Relaxed structures from a DFT study of a free-standing (100) film of 12 cation layers cut from polar orthorhombic (Pca21) Hf0.5Zr0.5O2; polar axis c, Hf and Zr in alternate planes, bare

They can include metastable forms, forms that only their symmetry keeps from distorting, and reference structures, such as a clean host or a free molecule. Many lattices were held, and may come from another functional. Learned potentials proposed many of the starting structures, and made any amorphous part.

A film (12 Hf, 48 O and 12 Zr atoms), relaxed in r2SCAN+rVV10:
72
Lattice="5.0387 0 0 0 5.0614 0 0 0 45" pbc="T T F"
O 2.459 2.391 6.978
O 5.004 0.051 7.148
Zr 1.261 3.698 7.878
Hf 3.7 1.225 8.1
O 4.798 2.774 8.759
O 2.379 4.96 9.025
O 2.391 2.423 9.574
O 4.768 0.333 9.878
Zr 3.704 3.702 10.504
Hf 1.308 1.18 10.802
O 0.3 2.907 11.384
O 2.656 4.97 11.804
O 2.67 2.427 12.144
O 0.284 0.413 12.553
Zr 1.314 3.687 13.138
Hf 3.671 1.161 13.456
O 4.672 2.943 13.999
O 2.322 4.962 14.495
O 2.314 2.415 14.739
O 4.694 0.436 15.204
Zr 3.689 3.677 15.766
Hf 1.336 1.146 16.093
O 0.347 2.955 16.618
O 2.694 4.95 17.147
O 2.7 2.402 17.35
O 0.324 0.439 17.84
Zr 1.325 3.667 18.392
Hf 3.671 1.135 18.723
O 4.656 2.955 19.238
O 2.311 4.939 19.784
O 2.308 2.391 19.97
O 4.681 0.436 20.469
Zr 3.686 3.658 21.016
Hf 1.339 1.124 21.351
O 0.356 2.948 21.862
O 2.7 4.929 22.412
O 2.702 2.381 22.595
O 0.33 0.427 23.096
Zr 1.326 3.649 23.644
Hf 3.671 1.114 23.976
O 4.654 2.939 24.487
O 2.308 4.92 25.037
O 2.309 2.371 25.224
O 4.68 0.414 25.719
Zr 3.684 3.64 26.27
Hf 1.336 1.103 26.602
O 0.347 2.921 27.116
O 2.696 4.91 27.658
O 2.691 2.361 27.863
O 0.319 0.392 28.339
Zr 1.318 3.63 28.902
Hf 3.67 1.089 29.227
O 4.666 2.894 29.752
O 2.31 4.901 30.269
O 2.319 2.348 30.519
O 4.695 0.353 30.954
Zr 3.685 3.623 31.539
Hf 1.324 1.071 31.855
O 0.299 2.836 32.407
O 2.667 4.883 32.865
O 2.645 2.326 33.214
O 0.263 0.28 33.564
Zr 1.276 3.61 34.199
Hf 3.679 1.052 34.484
O 4.761 2.706 35.1
O 2.357 4.867 35.434
O 2.394 2.304 35.98
O 4.791 0.106 36.189
Zr 3.709 3.625 36.938
Hf 1.272 1.021 37.051
O 0.014 2.434 37.823
O 2.452 4.827 38.022
